Relaxed structures from a DFT study of these cases:
- an O vacancy with 2 N in place of 2 O beside it near the interface of amorphous SiO2 on amorphous InGaZnO4 (model 2)
- an O vacancy near the interface of amorphous SiO2 on amorphous InGaZnO4 (model 2)

They can include metastable forms and reference structures, such as a clean host or a free molecule. Learned potentials proposed many of the starting structures, and made any amorphous part.

A periodic cell (Ga20In20N2O147Si35Zn20, charge +2), relaxed in r2SCAN:
244
Lattice="11 0 0 0 11 0 0 0 26.7144" pbc="T T T"
O 4.695 3.172 0.001
In 10.934 9.01 0.012
In 8.383 5.842 0.101
O 3.467 9.046 0.106
Zn 8.978 1.143 0.204
O 6.954 1.483 0.185
Zn 10.694 3.503 0.562
O 7.183 3.985 0.573
O 6.633 6.928 0.716
Zn 5.824 0.176 0.903
O 6.719 9.492 0.887
O 9.668 10.511 0.956
Ga 2.484 10.492 1.055
Zn 2.628 7.549 1.208
O 9.644 7.759 1.207
O 4.158 0.072 1.742
Zn 2.331 2.516 1.687
O 3.895 6.202 1.686
O 9.566 2.385 1.835
O 1.392 9.159 1.797
O 1.014 4.06 1.947
O 1.537 0.823 2.125
O 9.059 5.287 2.053
In 8.423 9.196 2.218
Zn 10.679 6.561 2.269
Zn 10.516 0.644 2.403
In 7.859 3.404 2.549
In 5.648 6.657 2.562
O 1.439 6.816 2.919
O 3.411 3.254 3.052
In 2.765 5.21 3.154
O 6.585 1.985 3.378
O 7.383 7.62 3.419
Ga 4.535 10.241 3.378
O 8.954 10.734 3.543
O 6.706 5.054 3.602
Ga 1.645 8.569 3.607
In 10.997 3.529 3.656
Ga 8.432 5.966 3.738
O 3.549 8.716 3.657
O 6.33 10.159 3.711
Zn 4.791 2.364 4.004
Zn 1.911 0.764 4.136
O 9.131 4.046 4.347
O 9.961 6.813 4.258
Ga 7.35 0.612 4.393
O 0.229 1.648 4.373
O 3.812 0.582 4.456
O 4.391 6.206 4.463
O 0.94 9.982 4.622
O 1.452 4.646 5.022
Zn 10.157 0.076 5.122
Zn 6.817 8.64 5.063
Ga 5.746 5.111 5.293
Ga 3.694 7.638 5.496
O 1.816 7.713 5.489
O 8.651 1.255 5.607
O 4.565 3.642 5.603
In 0.145 6.398 5.879
O 5.003 8.922 5.965
O 6.173 0.871 6.127
Ga 2.728 3.696 6.058
O 6.62 6.681 6.179
O 8.114 9.484 6.205
In 9.075 3.161 6.313
O 7.114 4.183 6.322
In 4.3 10.949 6.419
O 2.507 1.865 6.467
Ga 1.068 9.402 6.469
Zn 6.163 2.623 7.021
O 9.614 5.257 6.965
O 0.012 10.937 6.971
O 10.765 8.187 7.065
Zn 7.873 0.286 7.223
O 3.868 6.754 7.222
Ga 7.773 5.715 7.273
O 2.671 9.81 7.282
Ga 0.91 1.466 7.398
O 10.831 2.947 7.478
Zn 5.569 7.7 7.521
Ga 9.07 8.695 7.526
O 2.567 4.22 7.825
O 8.03 2.197 8.05
Zn 3.36 2.417 8.437
O 8.399 7.19 8.437
O 4.48 0.456 8.474
Zn 10.944 4.606 8.452
Ga 2.855 5.941 8.488
O 5.236 3.002 8.638
O 0.984 6.21 8.78
O 8.502 10.015 8.777
O 6.9 5.215 8.997
O 1.749 1.5 9.082
O 5.507 8.7 9.092
In 3.584 9.647 9.16
Ga 8.628 2.668 9.703
Ga 5.482 4.377 9.902
Ga 8.336 5.953 9.89
O 2.747 7.788 9.873
O 9.445 4.444 10.008
Zn 9.948 10.594 9.958
In 5.387 1.242 10.144
O 3.889 5.456 10.062
Ga 0.849 7.532 10.113
O 10.016 1.543 10.191
In 7.161 9.044 10.251
O 0.469 9.389 10.254
Ga 0.748 2.123 10.46
O 7.289 2.096 10.867
O 4.329 2.944 10.893
O 1.202 3.854 10.984
O 3.562 10.695 11.017
O 8 7.191 11.184
O 6.19 10.648 11.343
Ga 2.975 4.236 11.397
Ga 3.722 7.19 11.365
O 8.785 9.888 11.51
O 6.123 4.768 11.723
N 0.109 6.832 11.738
In 1.664 10.196 11.83
Zn 10.72 4.917 11.872
O 5.381 7.89 11.868
O 1.093 1.181 11.964
In 7.753 0.675 12.365
O 2.904 5.875 12.426
In 9.648 8.217 12.39
O 2.877 8.539 12.541
Zn 5.382 3.206 12.599
In 4.641 9.784 12.64
In 6.642 6.472 12.743
O 3.381 3.458 13.124
Zn 1.448 7.27 13.196
N 9.886 4.06 13.406
O 6.215 1.825 13.533
O 0.378 9.16 13.462
In 1.787 2.054 13.686
O 8.35 7.229 13.843
O 10.704 2.704 14.028
O 2.179 10.984 13.993
O 8.512 0.065 14.098
In 3.312 5.119 14.417
O 5.292 6.186 14.435
O 5.396 10.501 14.361
Si 1.034 10.07 14.684
Si 5.554 1.025 14.809
Si 9.787 3.628 15.044
O 2.083 6.676 15.094
O 4.089 1.687 15.161
O 10.895 0.026 15.288
O 2.065 3.364 15.316
Si 8.294 7.718 15.419
Si 9.322 10.613 15.378
O 9.254 8.992 15.577
O 8.542 2.814 15.663
Si 5.383 7.23 15.718
O 6.739 8.08 15.677
O 4.113 8.218 15.667
O 1.623 9.139 15.848
O 6.418 1.326 16.145
Si 3.316 2.729 16.118
Si 2.581 7.884 16.11
O 4.288 4.075 16.24
O 10.378 4.582 16.205
O 8.726 6.542 16.415
O 8.783 0.338 16.706
Si 7.901 1.678 16.674
O 5.304 6.337 17.059
Si 9.646 5.55 17.31
O 2.839 2.045 17.448
Si 4.937 4.855 17.55
O 2.582 7.561 17.679
O 6.227 4.075 18.01
O 7.917 2.201 18.192
O 10.668 6.377 18.229
O 8.733 4.7 18.312
O 0.584 0.894 18.362
O 3.782 4.829 18.65
Si 1.867 1.859 18.716
Si 7.593 3.666 18.77
O 1.326 3.283 19.244
Si 2.649 7.963 19.257
O 9.821 9.818 19.274
O 3.072 9.498 19.506
Si 10.783 0.113 19.558
O 2.86 1.148 19.773
Si 10.928 6.662 19.823
O 1.216 7.621 19.899
O 3.725 7.043 20.016
Si 3.861 5.45 20.161
O 9.871 1.196 20.365
O 7.426 3.676 20.358
O 9.732 7.504 20.522
O 0.964 10.591 20.548
Si 2.563 10.713 20.463
O 0.161 5.235 20.57
Si 9.274 9.052 20.644
Si 1.262 4.045 20.679
O 5.32 5.192 20.719
O 2.692 4.741 21.007
O 7.68 9.093 20.979
Si 6.469 4.368 21.472
Si 9.342 0.655 21.81
O 0.989 2.897 21.785
O 7.721 0.585 21.903
O 9.814 10.057 21.852
O 3.184 10.748 21.924
Si 7.181 10.059 22.217
O 5.745 3.195 22.301
O 7.269 5.43 22.341
O 5.587 9.921 22.283
O 9.993 1.592 22.945
Si 4.346 10.641 23.018
Si 0.438 2.297 23.177
O 9.579 5.002 23.412
O 8.735 7.418 23.361
O 4.88 1.056 23.584
Si 8.217 5.887 23.556
Si 5.245 2.614 23.697
O 7.782 9.767 23.701
O 1.338 1.223 24.017
O 3.875 3.345 24.225
O 0.458 3.499 24.241
O 0.9 6.02 24.273
O 3.738 9.827 24.263
Si 8.802 8.689 24.362
Si 10.741 4.907 24.5
O 6.411 2.891 24.798
O 3.199 7.282 24.825
O 10.251 9.181 24.802
O 7.53 5.656 24.969
Si 3.935 8.64 25.326
Si 2.005 6.353 25.402
O 5.53 8.375 25.405
Si 1.141 1.25 25.637
Si 3.393 3.509 25.752
O 8.097 8.225 25.777
O 2.663 4.932 25.959
O 10.203 4.921 26.05
O 10.72 1.818 26.175
O 1.454 10.785 26.239
O 2.322 2.326 26.276
Si 6.315 2.945 26.414
Si 6.667 8.27 26.516
O 1.248 7.149 26.593

A periodic cell (Ga20In20N2O147Si35Zn20, charge +1, net moment 1 μB), relaxed in r2SCAN:
244
Lattice="11 0 0 0 11 0 0 0 26.7144" pbc="T T T"
In 10.959 9.044 0.012
O 3.446 9.098 0.02
In 8.361 5.831 0.053
Zn 9.007 1.161 0.203
O 6.966 1.473 0.156
O 7.2 3.978 0.531
Zn 10.694 3.53 0.571
O 6.607 6.929 0.676
Zn 5.855 0.182 0.923
O 6.749 9.495 0.872
O 9.71 10.544 0.975
Ga 2.512 10.524 1.057
Zn 2.651 7.577 1.163
O 9.673 7.794 1.196
Zn 2.354 2.549 1.695
O 3.906 6.243 1.677
O 4.198 0.04 1.756
O 9.545 2.396 1.781
O 1.436 9.166 1.778
O 1.017 4.07 1.96
O 9.054 5.315 2.013
O 1.6 0.849 2.128
Zn 10.693 6.574 2.247
In 8.451 9.219 2.218
Zn 10.544 0.699 2.429
In 7.87 3.416 2.534
In 5.665 6.684 2.558
O 1.452 6.829 2.912
O 3.481 3.307 3.01
In 2.801 5.245 3.17
O 6.601 2 3.384
O 7.403 7.644 3.41
Ga 4.556 10.257 3.422
O 6.721 5.066 3.588
Ga 1.669 8.587 3.596
O 8.954 10.742 3.562
In 0.042 3.579 3.714
Ga 8.442 5.981 3.713
O 3.575 8.722 3.652
O 6.355 10.179 3.736
Zn 4.806 2.387 4.028
Zn 1.924 0.815 4.209
O 9.984 6.803 4.237
O 0.174 1.63 4.26
O 9.136 4.049 4.323
Ga 7.357 0.636 4.419
O 4.431 6.224 4.446
O 3.847 0.609 4.474
O 0.972 10.004 4.614
Zn 10.15 0.067 5.138
O 1.498 4.649 5.052
Zn 6.856 8.674 5.091
Ga 5.765 5.113 5.296
O 1.841 7.736 5.471
Ga 3.727 7.675 5.472
O 8.65 1.248 5.643
O 4.574 3.646 5.633
In 0.174 6.433 5.872
O 5.014 8.975 5.964
Ga 2.748 3.65 6.122
O 6.665 6.709 6.147
O 6.171 0.937 6.19
O 2.402 1.823 6.336
In 9.047 3.16 6.309
O 7.116 4.193 6.331
O 8.139 9.508 6.271
In 4.288 0.05 6.492
Ga 1.101 9.421 6.464
O 9.663 5.254 6.908
O 0.014 10.933 6.962
O 10.804 8.209 7.064
Zn 6.163 2.667 7.171
Ga 7.858 5.775 7.224
O 3.888 6.741 7.154
Zn 7.851 0.294 7.286
O 2.689 9.848 7.298
Ga 0.909 1.46 7.418
O 10.834 2.944 7.419
Zn 5.582 7.711 7.486
Ga 9.125 8.749 7.601
O 2.64 4.191 7.883
O 8.041 2.21 8.104
Zn 10.939 4.571 8.408
O 8.538 7.187 8.427
Ga 2.912 5.969 8.488
O 4.491 0.526 8.564
O 1.007 6.116 8.803
Zn 3.319 2.587 8.858
O 5.319 3.052 8.864
O 7.087 5.224 8.886
O 8.494 10.01 8.88
O 5.552 8.708 9.05
O 1.689 1.483 9.107
In 3.646 9.64 9.16
Ga 8.624 2.665 9.772
Ga 5.626 4.588 9.826
O 2.721 7.766 9.815
O 4.129 5.652 9.909
Ga 8.435 5.969 9.894
O 9.526 4.426 10.069
Zn 9.895 10.585 10.113
O 10.014 1.539 10.232
Ga 0.872 7.415 10.155
In 5.353 1.302 10.32
In 7.091 9.02 10.373
O 0.302 9.218 10.427
Ga 0.795 1.942 10.606
O 3.763 2.573 10.825
O 7.319 2.152 11.01
O 3.535 10.539 11.041
Ga 3.836 7.03 11.249
O 8.143 7.217 11.187
O 6.153 10.668 11.405
O 6.342 4.864 11.498
O 1.226 3.492 11.56
O 8.739 9.886 11.675
N 0.139 6.703 11.791
O 5.49 7.87 11.799
Zn 10.739 4.811 11.888
In 1.709 9.988 11.853
Ga 3.081 3.784 11.958
O 0.808 0.837 12.077
O 2.932 5.662 12.333
In 7.763 0.617 12.444
In 9.761 8.211 12.395
O 2.952 8.257 12.463
In 4.564 9.693 12.745
In 6.837 6.492 12.78
Zn 6.268 3.507 12.881
Zn 1.522 7.081 13.177
O 4.348 3.685 13.332
N 10.127 3.788 13.52
O 6.421 1.755 13.64
O 0.454 9.037 13.556
In 0.413 2.065 13.669
O 9.314 0.902 13.833
O 7.642 4.803 13.847
O 8.371 7.566 13.93
O 2.582 10.521 13.855
In 3.69 5.334 14.321
O 5.658 10.413 14.307
O 5.373 6.603 14.373
O 2.042 2.981 14.572
Si 1.318 9.947 14.636
Si 8.891 4.232 14.693
Si 5.703 0.923 14.862
O 0.324 0.186 15.11
O 2.248 6.67 15.084
Si 9.668 0.087 15.185
O 9.041 9.62 15.238
O 4.265 1.535 15.289
Si 8.299 8.203 15.431
O 8.269 3.018 15.534
Si 3.13 2.585 15.695
O 9.716 5.137 15.773
Si 5.421 7.389 15.805
O 4.128 8.345 15.899
O 6.755 8.256 15.921
O 1.591 9.085 15.966
O 3.902 4.054 16.118
O 6.652 1.064 16.189
Si 2.601 7.851 16.182
O 9.249 0.834 16.534
Si 7.999 1.85 16.605
O 9.032 7.415 16.623
O 5.227 6.197 16.903
O 2.375 2.096 17.019
Si 9.374 5.933 17.163
Si 4.696 4.751 17.403
O 2.512 7.411 17.716
O 5.926 3.851 17.868
O 8.159 5.17 17.916
O 8.04 2.475 18.085
O 10.558 6.111 18.236
O 0.459 0.79 18.264
Si 1.741 1.793 18.456
Si 7.403 3.88 18.55
O 3.646 4.847 18.596
O 1.252 3.167 19.159
Si 2.539 7.875 19.273
O 9.826 9.721 19.265
O 2.861 1.048 19.372
Si 10.744 0.056 19.524
O 2.989 9.407 19.469
Si 10.836 6.515 19.795
O 1.081 7.537 19.858
Si 3.767 5.385 20.132
O 3.584 6.979 20.096
O 7.389 3.909 20.154
O 9.811 1.116 20.329
Si 2.57 10.741 20.297
O 9.643 7.383 20.479
O 0.977 10.656 20.512
Si 1.212 3.904 20.604
O 0.118 5.11 20.566
Si 9.257 8.955 20.624
O 5.226 5.173 20.705
O 2.641 4.589 20.954
O 7.664 9.025 20.959
Si 6.468 4.432 21.384
O 0.962 2.748 21.707
O 3.269 10.905 21.727
Si 9.332 0.571 21.786
O 9.813 9.97 21.821
O 7.712 0.517 21.876
O 5.869 3.199 22.239
O 5.57 9.875 22.221
Si 7.163 9.998 22.187
O 7.264 5.494 22.265
O 9.986 1.502 22.925
Si 4.344 10.673 22.901
Si 0.425 2.23 23.134
O 8.784 7.409 23.349
O 9.562 4.984 23.368
O 4.929 1.062 23.484
Si 8.215 5.89 23.508
Si 5.313 2.617 23.623
O 7.757 9.721 23.675
O 1.343 1.199 24.001
O 0.448 3.484 24.138
O 3.702 9.839 24.125
O 3.94 3.346 24.158
O 0.897 6.004 24.241
Si 10.736 4.885 24.449
Si 8.806 8.68 24.354
O 6.459 2.864 24.753
O 3.193 7.316 24.762
O 10.236 9.212 24.808
O 7.509 5.652 24.91
Si 3.921 8.691 25.244
Si 2.017 6.363 25.352
O 5.523 8.446 25.372
Si 1.157 1.272 25.624
Si 3.431 3.514 25.683
O 8.088 8.195 25.753
O 2.71 4.945 25.877
O 10.193 4.901 25.998
O 10.74 1.856 26.147
O 2.348 2.351 26.221
O 1.458 10.815 26.245
Si 6.341 2.931 26.369
Si 6.656 8.283 26.491
O 1.27 7.15 26.555
O 4.724 3.174 26.652

A periodic cell (Ga20In20N2O147Si35Zn20, charge +2), relaxed in r2SCAN:
244
Lattice="11 0 0 0 11 0 0 0 26.7144" pbc="T T T"
In 8.341 5.793 0.048
In 10.989 9.029 0.038
O 3.456 9.093 0.036
Zn 9.005 1.15 0.196
O 6.968 1.454 0.157
O 7.194 3.953 0.543
Zn 10.685 3.522 0.578
O 6.603 6.908 0.694
Zn 5.849 0.157 0.897
O 6.751 9.474 0.896
O 9.716 10.541 1.021
Ga 2.53 10.514 1.081
Zn 2.671 7.564 1.182
O 9.696 7.805 1.228
Zn 2.34 2.533 1.696
O 3.909 6.213 1.705
O 4.215 0.037 1.782
O 9.539 2.373 1.785
O 1.462 9.156 1.809
O 1.009 4.048 1.978
O 9.058 5.301 2.011
O 1.615 0.829 2.188
In 8.435 9.174 2.243
Zn 10.702 6.558 2.256
Zn 10.542 0.69 2.448
In 7.857 3.382 2.534
In 5.665 6.66 2.585
O 1.465 6.819 2.92
O 3.441 3.256 3.061
In 2.797 5.218 3.19
O 6.595 1.961 3.406
O 7.41 7.606 3.411
Ga 4.574 10.218 3.427
O 6.718 5.021 3.596
Ga 1.717 8.566 3.626
O 8.982 10.729 3.56
In 0.032 3.562 3.732
Ga 8.444 5.95 3.719
O 3.617 8.678 3.671
O 6.369 10.115 3.789
Zn 4.791 2.331 4.041
O 0.128 1.583 4.231
O 9.998 6.765 4.224
Zn 1.931 0.841 4.315
O 9.111 3.999 4.317
Ga 7.331 0.599 4.445
O 3.866 0.54 4.531
O 4.417 6.153 4.499
O 0.976 9.979 4.642
O 1.496 4.64 5.052
Zn 10.143 10.975 5.147
Zn 6.858 8.582 5.154
Ga 5.789 5.054 5.311
O 1.876 7.705 5.49
O 8.674 1.188 5.646
Ga 3.748 7.579 5.571
O 4.596 3.573 5.662
In 0.193 6.414 5.863
Ga 2.746 3.627 6.111
O 6.705 6.676 6.059
O 5.043 8.847 6.055
O 6.213 0.864 6.185
O 2.248 1.83 6.211
O 8.211 9.454 6.248
In 9.017 3.139 6.312
O 7.117 4.163 6.422
Ga 1.114 9.398 6.491
In 4.388 10.872 6.505
O 9.653 5.256 6.817
O 10.994 10.914 6.942
O 10.833 8.177 7.076
Zn 6.132 2.593 7.189
Ga 7.888 5.81 7.203
Zn 7.897 0.218 7.3
O 3.868 6.627 7.263
O 2.704 9.795 7.314
Ga 0.828 1.484 7.405
O 10.758 2.963 7.459
Ga 9.144 8.673 7.623
Zn 5.611 7.451 7.667
O 2.677 4.077 7.892
O 7.97 2.095 8.094
O 4.445 0.55 8.535
Zn 10.722 4.637 8.473
O 8.588 7.113 8.456
Ga 2.822 5.844 8.552
O 6.585 5.738 8.687
Zn 3.309 2.404 8.799
O 0.957 6.094 8.823
O 5.358 3.013 8.911
O 8.54 9.981 8.862
O 5.582 8.768 9.021
O 1.611 1.403 9.072
In 3.647 9.593 9.175
Ga 5.549 4.622 9.723
Ga 8.543 2.627 9.76
O 9.164 4.432 9.76
O 2.756 7.678 9.831
Ga 8.036 5.922 9.973
O 3.89 5.362 10.142
Ga 0.863 7.444 10.15
Zn 9.943 10.623 10.084
O 9.99 1.577 10.221
In 7.127 9.073 10.345
In 5.268 1.246 10.397
O 0.39 9.282 10.361
Ga 0.776 2.072 10.552
O 3.617 2.445 10.777
O 3.579 10.542 11.027
O 7.256 2.168 11.052
O 1.248 3.739 11.206
O 6.668 4.991 11.18
O 8.089 7.318 11.193
Ga 3.721 7.062 11.375
O 6.167 10.639 11.435
Ga 3.14 4.034 11.554
O 8.788 9.954 11.641
N 0.121 6.789 11.8
O 5.394 7.803 11.849
In 1.7 10.134 11.841
O 0.887 1.025 12.065
Zn 10.926 4.92 12.119
O 2.73 5.762 12.416
In 9.717 8.261 12.41
In 7.762 0.622 12.48
O 2.877 8.368 12.483
Zn 6.458 3.527 12.651
In 6.814 6.51 12.813
In 4.55 9.701 12.792
O 4.551 4.012 12.854
Zn 1.468 7.201 13.272
N 10.26 3.814 13.538
O 0.44 9.121 13.541
O 6.405 1.824 13.607
In 0.477 2.126 13.744
O 7.748 4.794 13.684
O 9.322 0.897 13.825
O 2.577 10.612 13.85
O 8.369 7.589 13.939
In 3.621 5.204 14.264
O 5.698 10.469 14.29
O 5.359 6.489 14.402
O 2.213 3.108 14.524
Si 8.982 4.25 14.611
Si 1.328 10.002 14.633
Si 5.737 0.984 14.843
O 0.341 0.242 15.12
O 2.239 6.653 15.085
Si 9.674 0.113 15.186
O 9.049 9.643 15.247
O 4.289 1.569 15.278
Si 8.289 8.233 15.442
O 8.316 3.064 15.474
Si 3.178 2.617 15.727
O 9.665 5.219 15.745
Si 5.412 7.359 15.786
O 4.126 8.333 15.825
O 6.728 8.263 15.862
O 1.608 9.096 15.927
O 3.988 4.069 16.107
O 6.686 1.138 16.162
Si 2.606 7.847 16.157
O 9.268 0.877 16.525
Si 8.04 1.921 16.57
O 9.004 7.471 16.658
O 2.346 2.128 16.995
O 5.249 6.242 16.958
Si 9.359 5.976 17.16
Si 4.734 4.784 17.42
O 2.536 7.44 17.699
O 5.948 3.871 17.893
O 8.158 5.222 17.941
O 8.092 2.537 18.052
O 10.564 6.133 18.218
O 0.461 0.8 18.263
Si 1.742 1.802 18.453
Si 7.43 3.913 18.562
O 3.649 4.846 18.585
O 1.262 3.17 19.166
O 2.876 1.052 19.346
Si 2.555 7.886 19.261
O 9.836 9.731 19.275
Si 10.752 0.067 19.529
O 3.006 9.416 19.467
Si 10.849 6.527 19.779
O 1.095 7.547 19.839
Si 3.777 5.389 20.121
O 3.597 6.982 20.081
O 7.414 3.907 20.167
O 9.82 1.122 20.343
Si 2.586 10.751 20.288
O 9.662 7.39 20.483
O 0.993 10.676 20.51
Si 1.224 3.916 20.608
O 0.131 5.122 20.554
Si 9.273 8.959 20.632
O 5.241 5.174 20.685
O 2.656 4.595 20.953
O 7.681 9.023 20.979
Si 6.478 4.441 21.382
O 0.975 2.769 21.723
O 3.285 10.913 21.721
Si 9.348 0.571 21.799
O 9.831 9.971 21.835
O 7.728 0.514 21.906
O 5.868 3.219 22.249
O 5.582 9.873 22.239
Si 7.177 9.995 22.204
O 7.271 5.508 22.264
O 10.006 1.5 22.94
Si 4.351 10.674 22.901
Si 0.441 2.232 23.144
O 9.563 4.966 23.383
O 8.817 7.397 23.385
O 4.929 1.066 23.488
Si 8.222 5.883 23.509
Si 5.31 2.621 23.623
O 7.761 9.705 23.698
O 1.356 1.197 24.02
O 3.71 9.842 24.134
O 3.936 3.342 24.174
O 0.459 3.476 24.166
O 0.893 6.003 24.266
Si 8.809 8.673 24.38
Si 10.739 4.876 24.461
O 6.455 2.86 24.76
O 3.193 7.316 24.781
O 7.497 5.641 24.906
O 10.228 9.231 24.855
Si 3.927 8.692 25.25
Si 2.021 6.358 25.367
O 5.527 8.441 25.391
Si 1.159 1.268 25.637
Si 3.431 3.509 25.697
O 8.094 8.175 25.781
O 2.714 4.943 25.9
O 10.189 4.893 26.013
O 10.738 1.84 26.166
O 2.342 2.349 26.251
O 1.46 10.817 26.285
Si 6.334 2.912 26.371
Si 6.657 8.262 26.508
O 1.281 7.146 26.58
O 4.72 3.156 26.67

A periodic cell (Ga20In20N2O147Si35Zn20), relaxed in r2SCAN:
244
Lattice="11 0 0 0 11 0 0 0 26.7144" pbc="T T T"
In 10.977 9.011 0.028
O 3.448 9.084 0.02
O 6.967 1.446 0.137
In 8.365 5.821 0.085
Zn 9.01 1.116 0.208
O 7.197 3.955 0.537
Zn 10.672 3.5 0.603
O 6.602 6.921 0.689
O 6.756 9.486 0.891
Zn 5.87 0.182 0.968
O 9.724 10.501 0.982
Ga 2.515 10.508 1.077
Zn 2.671 7.554 1.19
O 9.679 7.741 1.185
Zn 2.334 2.527 1.741
O 3.922 6.213 1.707
O 4.206 0.017 1.776
O 9.514 2.347 1.767
O 1.454 9.137 1.795
O 0.993 4.037 1.995
O 9.052 5.272 2.027
O 1.608 0.82 2.147
In 8.461 9.167 2.229
Zn 10.703 6.538 2.266
Zn 10.548 0.673 2.438
In 7.857 3.372 2.544
In 5.669 6.67 2.598
O 1.47 6.804 2.918
O 3.488 3.281 3.031
In 2.814 5.222 3.212
O 6.579 1.931 3.359
O 7.422 7.599 3.406
Ga 4.553 10.217 3.436
O 6.713 5.017 3.604
Ga 1.717 8.552 3.625
O 8.944 10.697 3.559
Ga 8.446 5.934 3.737
O 3.613 8.666 3.655
In 0.04 3.563 3.773
O 6.343 10.111 3.784
Zn 4.795 2.329 4.057
O 0.144 1.591 4.233
O 10.007 6.752 4.223
Zn 1.916 0.805 4.294
O 9.106 4.004 4.326
Ga 7.345 0.584 4.424
O 3.849 0.551 4.518
O 4.421 6.168 4.506
O 0.992 9.965 4.629
Zn 10.129 0.023 5.135
O 1.511 4.632 5.067
Zn 6.842 8.6 5.149
Ga 5.786 5.062 5.324
O 1.874 7.692 5.493
O 8.642 1.232 5.617
Ga 3.742 7.586 5.589
O 4.589 3.587 5.659
In 0.191 6.419 5.881
Ga 2.75 3.617 6.144
O 6.706 6.687 6.061
O 5.024 8.865 6.058
O 6.176 0.877 6.183
O 2.299 1.815 6.275
In 9.009 3.134 6.335
O 8.174 9.467 6.261
O 7.11 4.174 6.433
Ga 1.096 9.419 6.484
In 4.35 10.909 6.51
O 9.648 5.262 6.82
O 10.992 10.925 6.943
O 10.813 8.193 7.055
Zn 6.139 2.59 7.202
Ga 7.883 5.817 7.213
Zn 7.879 0.243 7.274
O 3.874 6.63 7.27
O 2.692 9.787 7.315
Ga 0.837 1.481 7.42
O 10.787 2.98 7.438
Ga 9.128 8.692 7.616
Zn 5.614 7.47 7.665
O 2.675 4.095 7.916
O 7.993 2.103 8.103
Zn 10.732 4.64 8.476
O 8.584 7.129 8.458
O 4.434 0.546 8.554
Ga 2.825 5.862 8.569
O 6.583 5.75 8.691
Zn 3.294 2.409 8.821
O 0.951 6.117 8.807
O 5.357 3.017 8.917
O 8.544 9.998 8.86
O 5.575 8.768 9.036
O 1.595 1.402 9.099
In 3.637 9.597 9.179
O 9.158 4.446 9.736
Ga 5.556 4.621 9.727
Ga 8.548 2.639 9.766
O 2.754 7.674 9.832
Ga 8.034 5.934 9.979
O 3.903 5.37 10.148
Zn 9.966 10.634 10.059
O 9.99 1.587 10.24
Ga 0.849 7.455 10.157
In 7.138 9.094 10.333
O 0.424 9.313 10.331
In 5.265 1.262 10.404
Ga 0.776 2.089 10.579
O 3.612 2.44 10.801
O 3.579 10.541 11.036
O 7.256 2.183 11.054
O 1.257 3.761 11.201
O 6.682 4.996 11.181
O 8.066 7.334 11.195
Ga 3.713 7.061 11.381
O 6.176 10.649 11.439
Ga 3.152 4.033 11.569
O 8.803 9.964 11.622
N 0.105 6.81 11.797
In 1.696 10.15 11.848
O 5.381 7.803 11.864
O 0.894 1.042 12.093
Zn 10.902 4.928 12.139
O 2.735 5.761 12.413
In 9.711 8.264 12.399
In 7.792 0.643 12.454
O 2.866 8.373 12.487
Zn 6.478 3.54 12.68
In 6.806 6.517 12.819
In 4.55 9.699 12.782
O 4.576 4.019 12.868
Zn 1.451 7.194 13.249
N 10.164 3.774 13.457
O 0.426 9.16 13.541
O 6.417 1.806 13.604
In 0.431 2.193 13.733
O 9.303 0.84 13.846
O 7.685 4.835 13.754
O 8.352 7.635 13.947
O 2.593 10.61 13.866
In 3.628 5.217 14.247
O 5.675 10.452 14.307
O 5.34 6.532 14.417
O 2.224 3.125 14.525
Si 8.985 4.235 14.569
Si 1.327 10.019 14.632
Si 5.747 0.972 14.836
O 0.352 0.258 15.143
O 2.245 6.663 15.084
Si 9.691 0.102 15.21
O 4.312 1.583 15.285
O 9.085 9.629 15.344
O 8.301 3.067 15.473
Si 8.288 8.236 15.463
Si 3.194 2.63 15.709
O 9.662 5.188 15.75
Si 5.41 7.381 15.803
O 6.727 8.283 15.896
O 4.122 8.352 15.877
O 1.599 9.103 15.929
O 4 4.083 16.107
O 6.697 1.114 16.16
Si 2.596 7.855 16.152
O 9.286 0.893 16.54
Si 8.044 1.921 16.556
O 8.978 7.438 16.674
O 2.378 2.14 16.996
O 5.261 6.254 16.977
Si 9.357 5.943 17.145
Si 4.741 4.792 17.414
O 2.51 7.433 17.697
O 5.944 3.874 17.906
O 8.173 5.204 17.975
O 8.075 2.518 18.054
O 10.569 6.12 18.206
O 0.486 0.799 18.252
Si 1.764 1.806 18.439
Si 7.429 3.896 18.565
O 3.655 4.848 18.585
O 1.274 3.166 19.164
O 2.891 1.051 19.343
Si 2.549 7.879 19.252
O 9.855 9.73 19.256
Si 10.766 0.069 19.51
O 3 9.411 19.461
Si 10.846 6.516 19.761
O 1.097 7.534 19.848
Si 3.781 5.391 20.117
O 3.601 6.985 20.075
O 7.402 3.884 20.175
O 9.829 1.123 20.32
Si 2.594 10.75 20.28
O 0.126 5.113 20.546
O 9.661 7.388 20.463
O 1.001 10.683 20.505
Si 1.225 3.913 20.603
Si 9.281 8.959 20.609
O 5.237 5.175 20.702
O 2.652 4.604 20.949
O 7.688 9.03 20.951
Si 6.469 4.418 21.389
O 0.981 2.764 21.716
O 3.3 10.908 21.71
Si 9.354 0.572 21.775
O 9.838 9.973 21.809
O 7.734 0.517 21.872
O 5.846 3.189 22.237
O 5.595 9.87 22.222
Si 7.189 9.996 22.185
O 7.26 5.466 22.293
O 10.006 1.501 22.917
Si 4.36 10.659 22.896
Si 0.443 2.229 23.139
O 9.569 4.974 23.389
O 8.774 7.395 23.357
O 4.938 1.046 23.493
Si 8.217 5.873 23.528
Si 5.308 2.606 23.628
O 7.787 9.72 23.671
O 1.353 1.19 24.007
O 3.71 9.815 24.109
O 3.932 3.323 24.167
O 0.458 3.474 24.151
O 0.903 5.99 24.262
Si 8.813 8.664 24.365
Si 10.742 4.871 24.473
O 6.459 2.862 24.75
O 3.204 7.299 24.766
O 10.251 9.173 24.818
O 7.52 5.643 24.936
Si 3.926 8.68 25.248
Si 2.032 6.346 25.365
O 5.529 8.442 25.38
Si 1.161 1.256 25.633
Si 3.431 3.49 25.697
O 8.083 8.2 25.762
O 2.726 4.93 25.889
O 10.199 4.879 26.02
O 10.738 1.831 26.148
O 2.344 2.337 26.232
O 1.468 10.798 26.252
Si 6.346 2.91 26.369
Si 6.655 8.276 26.509
O 1.293 7.133 26.571
O 4.728 3.144 26.655
